Relaxed structures from a DFT study of vanadium on W's site in free-standing monolayer 2H-WS2

They can include metastable forms and reference structures, such as a clean host or a free molecule. Learned potentials proposed many of the starting structures, and made any amorphous part.

A slab (S72VW35, charge +2, net moment 3 μB), relaxed in r2SCAN+rVV10:
108
Lattice="19.0199 0 0 -9.5099 16.4717 0 0 0 19" pbc="T T F"
S 3.164 1.826 7.941
S 6.341 1.831 7.936
S 9.51 1.83 7.933
S 12.679 1.83 7.936
S 15.856 1.826 7.941
S -1.586 4.589 7.933
S 1.586 4.588 7.934
S 4.757 4.575 7.936
S 7.925 4.575 7.936
S 11.095 4.575 7.936
S 14.263 4.575 7.936
S -3.171 7.323 7.935
S 0 7.326 7.935
S 3.171 7.323 7.935
S 6.34 7.32 7.934
S 9.51 7.32 7.936
S 12.679 7.319 7.933
S -4.753 10.063 7.935
S -1.584 10.066 7.934
S 1.584 10.066 7.934
S 4.753 10.063 7.935
S 7.925 10.063 7.937
S 11.094 10.064 7.937
S -6.329 12.803 7.934
S -3.165 12.807 7.935
S 0 12.809 7.934
S 3.165 12.807 7.935
S 6.328 12.803 7.934
S 9.51 12.818 7.941
S -4.743 15.55 7.934
S 4.742 15.549 7.934
S -1.582 15.555 7.935
S 1.582 15.555 7.935
S 0 1.812 7.976
S -7.94 15.564 7.975
S 7.94 15.565 7.976
V 0.001 -0.001 9.5
W 6.345 0.001 9.5
W 9.51 0.001 9.5
W 12.675 0.001 9.5
W 4.75 2.741 9.5
W 7.928 2.743 9.5
W 11.092 2.744 9.5
W 14.27 2.741 9.5
W -1.582 2.768 9.5
W 1.582 2.767 9.5
W 0 5.496 9.5
W 3.174 5.493 9.5
W 6.341 5.493 9.5
W 9.51 5.49 9.5
W 12.679 5.492 9.5
W 15.846 5.493 9.5
W -1.585 8.239 9.5
W 1.586 8.239 9.5
W 4.756 8.234 9.5
W 7.923 8.233 9.5
W 11.097 8.233 9.5
W 14.263 8.234 9.5
W -3.167 10.978 9.5
W 0 10.98 9.5
W 3.167 10.978 9.5
W 6.339 10.975 9.5
W 9.51 10.986 9.5
W 12.681 10.975 9.5
W -7.904 13.717 9.5
W -4.75 13.723 9.5
W -1.581 13.724 9.5
W 1.581 13.724 9.5
W 4.75 13.723 9.5
W 7.904 13.717 9.5
W -6.323 16.457 9.5
W 6.321 16.456 9.5
S 0 1.812 11.024
S -7.94 15.564 11.025
S 7.94 15.565 11.024
S 3.164 1.826 11.059
S 6.341 1.831 11.064
S 9.51 1.83 11.067
S 12.679 1.83 11.064
S 15.856 1.826 11.059
S -1.586 4.589 11.066
S 1.586 4.588 11.066
S 4.757 4.575 11.063
S 7.925 4.575 11.064
S 11.095 4.575 11.064
S 14.263 4.575 11.064
S -3.171 7.323 11.065
S 0 7.326 11.065
S 3.171 7.323 11.065
S 6.34 7.32 11.067
S 9.51 7.32 11.064
S 12.679 7.319 11.067
S -4.753 10.063 11.065
S -1.584 10.066 11.066
S 1.584 10.066 11.066
S 4.753 10.063 11.065
S 7.925 10.063 11.064
S 11.094 10.064 11.064
S -6.328 12.803 11.066
S -3.165 12.808 11.065
S 0 12.809 11.066
S 3.164 12.807 11.065
S 6.328 12.803 11.067
S 9.51 12.818 11.059
S -4.743 15.55 11.066
S 4.742 15.549 11.067
S -1.582 15.555 11.065
S 1.581 15.555 11.065

A slab (S72VW35, net moment 1 μB), relaxed in r2SCAN+rVV10:
108
Lattice="19.0199 0 0 -9.5099 16.4717 0 0 0 19" pbc="T T F"
S 3.166 1.827 7.94
S 6.34 1.829 7.938
S 9.51 1.83 7.938
S 12.68 1.829 7.938
S 15.855 1.827 7.941
S -1.584 4.586 7.938
S 1.585 4.585 7.938
S 4.755 4.575 7.938
S 7.925 4.575 7.938
S 11.095 4.575 7.938
S 14.266 4.575 7.938
S -3.17 7.324 7.937
S 0 7.327 7.936
S 3.171 7.324 7.936
S 6.341 7.32 7.937
S 9.51 7.321 7.938
S 12.68 7.32 7.938
S -4.752 10.064 7.937
S -1.584 10.066 7.937
S 1.584 10.066 7.937
S 4.753 10.064 7.936
S 7.925 10.066 7.938
S 11.096 10.066 7.939
S -6.33 12.806 7.938
S -3.163 12.807 7.937
S 0 12.81 7.937
S 3.164 12.807 7.936
S 6.331 12.806 7.938
S 9.511 12.817 7.94
S -4.746 15.551 7.938
S -1.582 15.555 7.937
S 1.582 15.555 7.937
S 4.746 15.55 7.938
S 0 1.81 7.979
S -7.941 15.566 7.978
S 7.943 15.566 7.979
V 0.002 -0.001 9.499
W 6.345 -0.001 9.5
W 9.51 -0.001 9.5
W 12.675 -0.001 9.5
W 4.751 2.743 9.5
W 7.925 2.745 9.5
W 11.095 2.745 9.5
W 14.27 2.743 9.5
W -1.582 2.758 9.499
W 1.583 2.757 9.499
W -3.171 5.495 9.5
W 0.001 5.5 9.5
W 3.172 5.495 9.5
W 6.34 5.49 9.5
W 9.51 5.49 9.5
W 12.681 5.49 9.5
W -4.754 8.236 9.5
W -1.584 8.238 9.5
W 1.585 8.238 9.5
W 4.755 8.236 9.5
W 7.925 8.236 9.5
W 11.096 8.236 9.5
W -6.336 10.977 9.5
W -3.167 10.979 9.5
W 0 10.981 9.5
W 3.168 10.979 9.5
W 6.337 10.977 9.5
W 9.51 10.986 9.5
W -7.913 13.721 9.5
W -4.746 13.721 9.5
W -1.582 13.725 9.5
W 1.583 13.725 9.5
W 4.747 13.721 9.5
W 7.914 13.722 9.499
W -6.329 16.464 9.5
W 6.33 16.463 9.5
S 0.001 1.81 11.02
S -7.941 15.566 11.021
S 7.943 15.566 11.02
S 3.166 1.827 11.059
S 6.34 1.829 11.061
S 9.51 1.83 11.063
S 12.681 1.829 11.061
S 15.856 1.827 11.059
S -1.584 4.585 11.061
S 1.585 4.585 11.061
S 4.755 4.575 11.061
S 7.925 4.575 11.062
S 11.095 4.575 11.062
S 14.266 4.575 11.061
S -3.17 7.323 11.063
S 0.001 7.327 11.064
S 3.171 7.323 11.063
S 6.341 7.32 11.062
S 9.51 7.321 11.062
S 12.68 7.32 11.063
S -4.752 10.064 11.064
S -1.584 10.066 11.064
S 1.585 10.066 11.063
S 4.753 10.064 11.063
S 7.925 10.066 11.061
S 11.096 10.066 11.061
S -6.33 12.807 11.062
S -3.164 12.808 11.064
S 0.001 12.81 11.064
S 3.165 12.807 11.064
S 6.332 12.806 11.061
S 9.51 12.817 11.059
S -4.746 15.551 11.061
S -1.582 15.555 11.064
S 1.583 15.555 11.063
S 4.747 15.55 11.061

A slab (S72VW35, charge +1, net moment 2 μB), relaxed in r2SCAN+rVV10:
108
Lattice="19.0199 0 0 -9.5099 16.4717 0 0 0 19" pbc="T T F"
S 3.16 1.827 7.944
S 6.342 1.831 7.937
S 9.51 1.828 7.936
S 12.678 1.83 7.937
S 15.859 1.827 7.944
S -1.587 4.592 7.934
S 1.587 4.592 7.933
S 4.756 4.573 7.938
S 7.924 4.575 7.937
S 11.096 4.575 7.937
S 14.264 4.573 7.939
S -3.17 7.325 7.936
S 0 7.326 7.937
S 3.17 7.324 7.936
S 6.342 7.321 7.936
S 9.51 7.318 7.936
S 12.677 7.321 7.936
S -4.753 10.062 7.935
S -1.586 10.067 7.936
S 1.585 10.067 7.936
S 4.753 10.062 7.935
S 7.922 10.065 7.938
S 11.097 10.065 7.938
S -6.337 12.807 7.94
S -3.164 12.808 7.936
S 0 12.808 7.935
S 3.162 12.807 7.935
S 6.336 12.807 7.941
S 9.51 12.809 7.937
S -4.744 15.546 7.935
S 4.743 15.546 7.937
S -1.585 15.555 7.937
S 1.583 15.555 7.937
S 0.001 1.807 7.983
S -7.939 15.568 7.974
S 7.937 15.567 7.974
W 6.341 0.003 9.5
W 12.677 0.002 9.501
W 4.75 2.739 9.5
W 7.927 2.744 9.5
W 11.092 2.744 9.5
W 14.269 2.738 9.501
W -1.582 2.773 9.5
W 1.582 2.774 9.5
W -3.174 5.495 9.5
W 0 5.495 9.5
W 3.174 5.494 9.5
W 6.339 5.493 9.5
W 9.51 5.488 9.5
W 12.681 5.492 9.5
W -1.585 8.24 9.5
W 1.584 8.24 9.5
W 4.755 8.234 9.5
W 7.927 8.235 9.5
W 11.093 8.235 9.5
W 14.264 8.234 9.5
W -6.335 10.976 9.5
W -3.171 10.98 9.5
W -0.001 10.979 9.5
W 3.17 10.98 9.5
W 6.334 10.975 9.5
W 9.509 10.981 9.5
W -4.749 13.72 9.5
W -1.581 13.724 9.5
W 1.58 13.724 9.5
W 4.747 13.718 9.501
W 7.925 13.725 9.5
W 11.094 13.724 9.5
W -6.322 16.454 9.5
W -0.001 16.47 9.5
W 6.323 16.454 9.501
V 9.509 16.452 9.5
S 0.001 1.807 11.017
S -7.939 15.568 11.026
S 7.937 15.567 11.027
S 3.16 1.827 11.056
S 6.341 1.831 11.063
S 9.51 1.828 11.065
S 12.678 1.83 11.064
S 15.86 1.828 11.057
S -1.587 4.592 11.067
S 1.587 4.592 11.067
S 4.756 4.573 11.062
S 7.923 4.575 11.063
S 11.096 4.575 11.063
S 14.264 4.573 11.062
S -3.17 7.325 11.064
S 0 7.326 11.063
S 3.17 7.324 11.064
S 6.342 7.321 11.064
S 9.51 7.318 11.064
S 12.677 7.321 11.064
S -4.753 10.062 11.065
S -1.587 10.067 11.065
S 1.585 10.067 11.065
S 4.753 10.061 11.065
S 7.922 10.064 11.063
S 11.097 10.065 11.063
S -6.337 12.807 11.06
S -3.164 12.808 11.065
S -0.001 12.807 11.065
S 3.162 12.807 11.065
S 6.336 12.807 11.06
S 9.511 12.809 11.064
S -4.744 15.546 11.065
S 4.743 15.546 11.064
S -1.585 15.555 11.063
S 1.583 15.555 11.064

A slab (S72VW35, charge +1), relaxed in r2SCAN+rVV10:
108
Lattice="19.0199 0 0 -9.5099 16.4717 0 0 0 19" pbc="T T F"
S 3.172 1.834 7.939
S 6.345 1.829 7.938
S 9.508 1.829 7.937
S 12.681 1.833 7.939
S 15.864 1.823 7.948
S -1.581 4.592 7.935
S 1.589 4.579 7.94
S 4.753 4.576 7.94
S 7.926 4.578 7.937
S 11.098 4.574 7.938
S 14.264 4.574 7.939
S -3.167 7.323 7.938
S 0 7.326 7.937
S 3.171 7.327 7.936
S 6.343 7.32 7.938
S 9.509 7.319 7.937
S 12.681 7.324 7.937
S -4.754 10.065 7.936
S -1.583 10.07 7.936
S 1.587 10.066 7.937
S 4.751 10.063 7.936
S 7.924 10.068 7.94
S 11.099 10.063 7.938
S -6.338 12.815 7.942
S -3.164 12.808 7.936
S -0.002 12.809 7.936
S 3.166 12.809 7.937
S 6.34 12.807 7.94
S 9.509 12.807 7.938
S 4.743 15.546 7.935
S -4.757 15.553 7.942
S -1.584 15.558 7.937
S 1.585 15.554 7.939
S -0.002 1.8 7.981
S -7.948 15.57 7.97
S 7.951 15.574 7.981
W 3.17 0.014 9.5
W 12.679 0.006 9.5
W 1.577 2.743 9.5
W 4.762 2.74 9.5
W 11.091 2.741 9.5
W 14.279 2.738 9.5
W -1.576 2.778 9.5
W 7.927 2.751 9.5
W 0.008 5.495 9.5
W 3.172 5.504 9.5
W 6.337 5.488 9.5
W 9.515 5.488 9.5
W 12.682 5.497 9.5
W 15.844 5.49 9.5
W -4.751 8.235 9.5
W -1.583 8.245 9.5
W 1.583 8.236 9.5
W 4.759 8.234 9.5
W 7.926 8.24 9.5
W 11.092 8.232 9.5
W -6.337 10.985 9.5
W -3.171 10.978 9.5
W 0.004 10.98 9.5
W 3.17 10.984 9.5
W 6.33 10.974 9.5
W 9.518 10.978 9.5
W -4.743 13.72 9.5
W -1.583 13.73 9.5
W 1.579 13.721 9.5
W 4.756 13.718 9.5
W 7.924 13.735 9.5
W 11.083 13.72 9.5
V -9.468 16.448 9.5
W 6.317 16.448 9.5
W -3.172 16.468 9.5
W 0.003 16.469 9.5
S -0.002 1.799 11.018
S -7.948 15.57 11.03
S 7.951 15.574 11.019
S 3.172 1.834 11.061
S 6.345 1.829 11.062
S 9.508 1.829 11.063
S 12.681 1.833 11.061
S 15.864 1.823 11.052
S -1.581 4.593 11.064
S 1.589 4.579 11.061
S 4.754 4.576 11.06
S 7.927 4.578 11.063
S 11.099 4.574 11.061
S 14.264 4.574 11.061
S -3.167 7.323 11.061
S 0 7.326 11.063
S 3.171 7.327 11.065
S 6.343 7.32 11.063
S 9.509 7.319 11.063
S 12.681 7.324 11.063
S -4.754 10.065 11.063
S -1.584 10.07 11.063
S 1.587 10.066 11.063
S 4.751 10.063 11.064
S 7.924 10.068 11.06
S 11.1 10.063 11.062
S -6.337 12.815 11.057
S -3.163 12.808 11.063
S -0.002 12.809 11.063
S 3.166 12.81 11.063
S 6.339 12.807 11.06
S 9.509 12.807 11.062
S 4.743 15.546 11.064
S -4.756 15.553 11.058
S -1.583 15.558 11.063
S 1.585 15.554 11.061

A slab (S72VW35, charge +1, net moment 2 μB), relaxed in HSE06:
108
Lattice="18.9535 0 0 -9.4768 16.4142 0 0 0 19" pbc="T T F"
S 6.319 1.825 7.941
S 9.477 1.823 7.94
S 12.634 1.825 7.941
S -1.582 4.583 7.935
S 1.582 4.584 7.934
S 4.74 4.558 7.943
S 7.897 4.559 7.942
S 11.057 4.56 7.942
S 14.214 4.558 7.943
S -3.161 7.301 7.941
S 0 7.303 7.942
S 3.161 7.301 7.941
S 6.32 7.295 7.94
S 9.477 7.293 7.94
S 12.633 7.295 7.941
S -4.737 10.028 7.939
S -1.58 10.033 7.94
S 1.58 10.033 7.94
S 4.737 10.028 7.939
S 7.896 10.029 7.942
S 11.057 10.029 7.942
S -6.315 12.761 7.945
S -3.153 12.762 7.94
S 0 12.764 7.94
S 3.153 12.762 7.94
S 6.315 12.761 7.945
S 9.477 12.764 7.938
S -4.721 15.49 7.937
S -1.577 15.502 7.942
S 1.577 15.502 7.942
S 4.722 15.491 7.938
S 0 1.809 7.992
S 3.146 1.819 7.951
S 15.808 1.82 7.95
S -7.904 15.51 7.978
S 7.904 15.51 7.978
W 6.321 0.004 9.5
W 9.477 0.001 9.5
W 12.632 0.004 9.5
W 4.734 2.73 9.5
W 7.899 2.734 9.5
W 11.055 2.735 9.5
W 14.219 2.729 9.5
W -1.578 2.778 9.5
W 1.577 2.779 9.5
W -3.163 5.477 9.5
W 0 5.479 9.5
W 3.163 5.476 9.5
W 6.318 5.473 9.5
W 9.477 5.47 9.5
W 12.636 5.473 9.5
W -1.581 8.212 9.5
W 1.581 8.212 9.5
W 4.741 8.207 9.5
W 7.899 8.206 9.5
W 11.054 8.206 9.5
W 14.213 8.207 9.5
W -6.313 10.936 9.5
W -3.159 10.941 9.5
W 0 10.942 9.5
W 3.159 10.941 9.5
W 6.313 10.936 9.5
W 9.477 10.943 9.5
W -4.731 13.672 9.5
W -1.576 13.676 9.5
W 1.576 13.676 9.5
W 4.73 13.672 9.5
W 7.901 13.675 9.5
W 11.053 13.673 9.5
W -6.292 16.387 9.5
W 6.295 16.388 9.5
V 9.477 16.385 9.5
S 0.001 1.809 11.008
S 3.145 1.819 11.049
S -7.904 15.511 11.022
S 7.904 15.51 11.022
S 6.319 1.825 11.06
S 9.477 1.823 11.061
S 12.634 1.825 11.06
S 15.808 1.82 11.05
S -1.582 4.583 11.066
S 1.582 4.583 11.066
S 4.74 4.558 11.058
S 7.897 4.56 11.059
S 11.057 4.56 11.059
S 14.214 4.558 11.058
S -3.161 7.301 11.06
S 0 7.303 11.059
S 3.161 7.301 11.059
S 6.32 7.295 11.06
S 9.477 7.293 11.06
S 12.633 7.295 11.06
S -4.737 10.028 11.061
S -1.58 10.033 11.06
S 1.58 10.033 11.06
S 4.737 10.028 11.061
S 7.896 10.029 11.059
S 11.057 10.029 11.059
S -6.315 12.761 11.056
S -3.153 12.762 11.061
S 0 12.764 11.061
S 3.153 12.762 11.061
S 6.315 12.761 11.056
S 9.477 12.764 11.063
S -4.721 15.49 11.063
S -1.577 15.502 11.059
S 1.577 15.502 11.059
S 4.722 15.491 11.063

A slab (S72VW35, charge +1), relaxed in HSE06:
108
Lattice="18.9535 0 0 -9.4768 16.4142 0 0 0 19" pbc="T T F"
S 3.163 1.828 7.937
S 6.323 1.823 7.94
S 9.474 1.823 7.94
S 12.636 1.826 7.942
S -1.575 4.583 7.932
S 1.584 4.559 7.942
S 4.737 4.56 7.943
S 7.898 4.562 7.94
S 11.059 4.558 7.943
S 14.213 4.557 7.942
S -3.158 7.297 7.944
S 0.001 7.3 7.942
S 3.16 7.3 7.938
S 6.32 7.294 7.941
S 9.475 7.293 7.94
S 12.635 7.298 7.94
S -4.74 10.031 7.94
S -1.58 10.035 7.94
S 1.58 10.03 7.941
S 4.735 10.027 7.938
S 7.896 10.032 7.943
S 11.06 10.027 7.94
S -6.321 12.772 7.947
S -3.156 12.765 7.94
S -0.004 12.765 7.94
S 3.155 12.764 7.942
S 6.32 12.763 7.943
S 9.476 12.76 7.937
S -4.744 15.502 7.947
S -1.581 15.503 7.94
S 1.578 15.501 7.944
S 4.72 15.487 7.932
S -0.004 1.785 7.992
S 15.813 1.813 7.957
S -7.919 15.515 7.96
S 7.929 15.525 7.992
W 3.148 0.017 9.5
W 6.317 0 9.5
W 9.476 0 9.5
W 12.637 0.006 9.5
W 1.578 2.728 9.5
W 4.744 2.73 9.5
W 7.898 2.74 9.5
W 11.053 2.731 9.5
W 14.227 2.729 9.5
W -1.567 2.788 9.5
W 0.005 5.472 9.5
W 3.159 5.482 9.5
W 6.318 5.47 9.5
W 9.479 5.47 9.5
W 12.638 5.477 9.5
W 15.79 5.467 9.5
W -4.739 8.208 9.5
W -1.578 8.215 9.5
W 1.58 8.207 9.5
W 4.74 8.206 9.5
W 7.899 8.208 9.5
W 11.053 8.204 9.5
W -6.319 10.943 9.5
W -3.161 10.942 9.5
W 0.001 10.942 9.5
W 3.16 10.942 9.5
W 6.309 10.937 9.5
W 9.485 10.94 9.5
W -4.731 13.674 9.5
W -1.58 13.681 9.5
W 1.573 13.673 9.5
W 4.74 13.673 9.5
W 7.904 13.683 9.5
W 11.036 13.679 9.5
V -9.399 16.369 9.5
W 6.278 16.377 9.5
S -0.004 1.785 11.008
S 15.814 1.813 11.043
S -7.919 15.515 11.04
S 7.929 15.525 11.008
S 3.163 1.828 11.062
S 6.323 1.823 11.06
S 9.474 1.823 11.06
S 12.636 1.826 11.058
S -1.575 4.583 11.068
S 1.584 4.559 11.057
S 4.737 4.56 11.056
S 7.898 4.562 11.06
S 11.058 4.558 11.057
S 14.213 4.558 11.058
S -3.158 7.297 11.056
S 0.001 7.299 11.058
S 3.16 7.3 11.061
S 6.32 7.294 11.058
S 9.475 7.293 11.06
S 12.635 7.298 11.06
S -4.74 10.031 11.06
S -1.58 10.035 11.06
S 1.58 10.03 11.059
S 4.735 10.027 11.061
S 7.896 10.032 11.056
S 11.06 10.027 11.06
S -6.321 12.771 11.053
S -3.157 12.765 11.06
S -0.004 12.765 11.06
S 3.155 12.764 11.058
S 6.321 12.762 11.057
S 9.476 12.76 11.062
S -4.744 15.502 11.053
S -1.581 15.503 11.06
S 1.578 15.501 11.056
S 4.72 15.487 11.068

A slab (S72VW35, net moment 1 μB), relaxed in HSE06:
108
Lattice="18.9535 0 0 -9.4768 16.4142 0 0 0 19" pbc="T T F"
S 3.155 1.82 7.943
S 6.317 1.823 7.943
S 9.477 1.824 7.942
S 12.637 1.823 7.943
S 15.805 1.818 7.946
S -1.579 4.574 7.942
S 1.58 4.569 7.943
S 4.738 4.559 7.943
S 7.897 4.559 7.942
S 11.057 4.559 7.942
S 14.216 4.558 7.943
S -3.16 7.299 7.941
S 0.001 7.302 7.94
S 3.16 7.298 7.941
S 6.318 7.295 7.942
S 9.477 7.295 7.942
S 12.635 7.295 7.942
S -4.737 10.03 7.941
S -1.579 10.032 7.941
S 1.579 10.031 7.941
S 4.736 10.029 7.941
S 7.897 10.032 7.943
S 11.056 10.032 7.943
S -6.31 12.762 7.943
S -3.154 12.764 7.941
S 0 12.765 7.941
S 3.153 12.762 7.94
S 6.309 12.761 7.943
S 9.478 12.773 7.943
S -4.731 15.497 7.943
S -1.577 15.501 7.941
S 1.576 15.501 7.941
S 4.726 15.494 7.942
S 0.001 1.808 7.987
S -7.913 15.511 7.984
S 7.912 15.511 7.988
W 6.322 -0.001 9.5
W 9.476 0 9.5
W 12.63 -0.001 9.5
W 1.578 2.746 9.5
W 4.735 2.733 9.5
W 7.897 2.736 9.5
W 11.057 2.735 9.5
W 14.222 2.732 9.5
W -1.574 2.755 9.5
W -3.161 5.476 9.5
W 0.001 5.482 9.5
W 3.161 5.476 9.5
W 6.318 5.471 9.5
W 9.477 5.471 9.5
W 12.636 5.471 9.5
W -4.739 8.208 9.5
W -1.579 8.21 9.5
W 1.58 8.21 9.5
W 4.738 8.207 9.5
W 7.898 8.207 9.5
W 11.056 8.207 9.5
W -6.315 10.94 9.5
W -3.157 10.941 9.5
W 0 10.943 9.5
W 3.157 10.941 9.5
W 6.314 10.938 9.5
W 9.476 10.948 9.5
W -7.888 13.673 9.5
W -4.731 13.674 9.5
W -1.577 13.677 9.5
W 1.577 13.677 9.5
W 4.73 13.672 9.5
W 7.887 13.675 9.501
V -9.465 16.41 9.501
W -6.309 16.41 9.5
W 6.304 16.399 9.5
S 0 1.808 11.014
S -7.912 15.511 11.018
S 7.912 15.51 11.013
S 3.155 1.82 11.058
S 6.317 1.823 11.057
S 9.477 1.824 11.058
S 12.637 1.823 11.057
S 15.805 1.818 11.054
S -1.579 4.574 11.058
S 1.58 4.569 11.057
S 4.738 4.559 11.057
S 7.897 4.559 11.058
S 11.057 4.559 11.058
S 14.216 4.558 11.057
S -3.16 7.299 11.059
S 0 7.303 11.059
S 3.16 7.298 11.059
S 6.318 7.295 11.058
S 9.477 7.295 11.058
S 12.635 7.295 11.058
S -4.737 10.03 11.059
S -1.579 10.032 11.059
S 1.579 10.031 11.059
S 4.736 10.029 11.059
S 7.897 10.032 11.058
S 11.056 10.032 11.057
S -6.31 12.762 11.058
S -3.154 12.764 11.059
S 0 12.765 11.059
S 3.153 12.762 11.06
S 6.309 12.76 11.058
S 9.478 12.773 11.058
S -4.731 15.498 11.057
S -1.577 15.501 11.059
S 1.576 15.501 11.059
S 4.726 15.494 11.058

A slab (S72VW35, charge +2, net moment 1 μB), relaxed in HSE06:
108
Lattice="18.9535 0 0 -9.4768 16.4142 0 0 0 19" pbc="T T F"
S 6.319 1.822 7.94
S 9.474 1.823 7.938
S 12.635 1.827 7.939
S 15.808 1.819 7.948
S -1.58 4.583 7.935
S 1.583 4.581 7.931
S 4.737 4.556 7.94
S 7.898 4.561 7.941
S 11.058 4.557 7.94
S 14.211 4.558 7.942
S -3.159 7.298 7.939
S -0.003 7.302 7.941
S 3.162 7.302 7.941
S 6.322 7.292 7.939
S 9.474 7.292 7.939
S 12.635 7.298 7.939
S -4.74 10.027 7.938
S -1.578 10.035 7.939
S 1.582 10.03 7.938
S 4.734 10.027 7.938
S 7.898 10.032 7.94
S 11.059 10.027 7.941
S -6.312 12.763 7.942
S -3.151 12.76 7.939
S -0.002 12.764 7.938
S 3.155 12.765 7.938
S 6.317 12.758 7.944
S 9.476 12.765 7.937
S -4.722 15.489 7.934
S -1.576 15.504 7.941
S 1.579 15.499 7.941
S 4.721 15.492 7.939
S -0.001 1.806 7.991
S 3.145 1.82 7.951
S -7.901 15.508 7.979
S 7.907 15.513 7.975
W 6.317 0 9.5
W 9.481 -0.001 9.5
W 12.631 0.009 9.5
W 4.737 2.729 9.5
W 7.898 2.737 9.5
W 11.052 2.731 9.5
W 14.223 2.727 9.5
W -1.581 2.777 9.5
W 1.571 2.78 9.5
W 0.006 5.476 9.5
W 3.162 5.477 9.5
W 6.313 5.47 9.5
W 9.481 5.468 9.5
W 12.634 5.478 9.5
W 15.789 5.475 9.5
W -4.736 8.205 9.5
W -1.582 8.216 9.5
W 1.577 8.21 9.5
W 4.746 8.205 9.5
W 7.898 8.21 9.5
W 11.051 8.202 9.5
W -6.314 10.941 9.5
W -3.162 10.937 9.5
W 0.005 10.94 9.5
W 3.158 10.946 9.5
W 6.311 10.932 9.5
W 9.48 10.943 9.5
W -4.728 13.672 9.5
W -1.576 13.68 9.5
W 1.573 13.672 9.5
W 4.735 13.67 9.5
W 7.899 13.683 9.5
W 11.054 13.668 9.5
W -6.288 16.387 9.5
W 6.297 16.387 9.5
V 9.479 16.384 9.5
S -0.001 1.806 11.009
S 3.145 1.82 11.049
S -7.901 15.508 11.021
S 7.907 15.513 11.025
S 6.32 1.822 11.06
S 9.474 1.823 11.061
S 12.635 1.827 11.061
S 15.808 1.819 11.052
S -1.58 4.583 11.065
S 1.583 4.581 11.069
S 4.737 4.557 11.06
S 7.898 4.561 11.059
S 11.058 4.557 11.06
S 14.211 4.558 11.057
S -3.159 7.298 11.061
S -0.003 7.302 11.059
S 3.162 7.302 11.059
S 6.322 7.292 11.061
S 9.474 7.292 11.061
S 12.635 7.298 11.061
S -4.74 10.027 11.062
S -1.578 10.035 11.061
S 1.582 10.03 11.061
S 4.734 10.028 11.062
S 7.898 10.032 11.06
S 11.059 10.026 11.059
S -6.312 12.763 11.058
S -3.151 12.76 11.06
S -0.002 12.764 11.062
S 3.155 12.765 11.062
S 6.317 12.758 11.056
S 9.476 12.765 11.062
S -4.722 15.489 11.066
S -1.576 15.504 11.059
S 1.579 15.499 11.059
S 4.721 15.492 11.061

A slab (S72VW35, charge -1), relaxed in r2SCAN+rVV10:
108
Lattice="19.0199 0 0 -9.5099 16.4717 0 0 0 19" pbc="T T F"
S 3.165 1.827 7.939
S 6.338 1.828 7.939
S 9.51 1.828 7.938
S 12.683 1.828 7.938
S 15.855 1.827 7.938
S -1.581 4.571 7.937
S 1.581 4.57 7.937
S 4.752 4.574 7.939
S 7.924 4.574 7.939
S 11.096 4.574 7.938
S 14.268 4.574 7.938
S -3.169 7.32 7.938
S 0 7.32 7.938
S 3.168 7.319 7.938
S 6.339 7.321 7.939
S 9.51 7.322 7.939
S 12.681 7.321 7.938
S -4.755 10.067 7.938
S -1.585 10.066 7.938
S 1.585 10.065 7.938
S 4.755 10.067 7.938
S 7.924 10.069 7.939
S 11.095 10.069 7.939
S -6.342 12.816 7.937
S -3.17 12.811 7.938
S 0 12.81 7.937
S 3.171 12.811 7.938
S 6.342 12.817 7.936
S 9.51 12.817 7.938
S -4.761 15.555 7.937
S -1.586 15.555 7.938
S 1.587 15.555 7.938
S 4.761 15.555 7.936
S 0 1.789 7.967
S -7.96 15.576 7.967
S 7.96 15.577 7.967
V 0 0 9.5
W -1.581 2.741 9.5
W 1.582 2.741 9.5
W 4.752 2.743 9.5
W 7.924 2.743 9.5
W 11.096 2.743 9.5
W 14.268 2.743 9.5
W -3.166 5.489 9.5
W 0 5.489 9.5
W 3.166 5.489 9.501
W 6.337 5.49 9.5
W 9.51 5.49 9.5
W 12.682 5.49 9.5
W -4.753 8.237 9.5
W -1.584 8.236 9.5
W 1.584 8.236 9.5
W 4.753 8.236 9.5
W 7.924 8.237 9.5
W 11.095 8.237 9.5
W -6.339 10.985 9.5
W -3.169 10.981 9.5
W 0 10.981 9.5
W 3.17 10.981 9.5
W 6.339 10.985 9.5
W 9.51 10.985 9.5
W -7.926 13.73 9.5
W -4.756 13.726 9.5
W -1.585 13.725 9.5
W 1.585 13.725 9.5
W 4.756 13.727 9.5
W 7.927 13.73 9.5
W -6.344 16.47 9.5
W -3.173 16.468 9.5
W 0 16.469 9.5
W 3.173 16.468 9.5
W 6.345 16.47 9.499
S 0 1.789 11.033
S -7.96 15.577 11.033
S 7.961 15.576 11.033
S 3.165 1.827 11.062
S 6.338 1.828 11.062
S 9.51 1.828 11.062
S 12.683 1.828 11.061
S 15.855 1.827 11.061
S -1.581 4.57 11.063
S 1.581 4.57 11.064
S 4.752 4.573 11.062
S 7.924 4.574 11.062
S 11.096 4.574 11.061
S 14.268 4.574 11.061
S -3.169 7.32 11.062
S 0 7.32 11.062
S 3.168 7.319 11.062
S 6.339 7.321 11.062
S 9.51 7.322 11.062
S 12.681 7.321 11.061
S -4.755 10.067 11.062
S -1.585 10.066 11.062
S 1.585 10.066 11.062
S 4.755 10.067 11.062
S 7.924 10.069 11.061
S 11.095 10.069 11.061
S -6.342 12.816 11.064
S -3.17 12.811 11.062
S 0.001 12.81 11.062
S 3.171 12.811 11.062
S 6.342 12.817 11.063
S 9.51 12.817 11.062
S -4.761 15.555 11.064
S -1.586 15.555 11.062
S 1.587 15.555 11.062
S 4.761 15.555 11.063
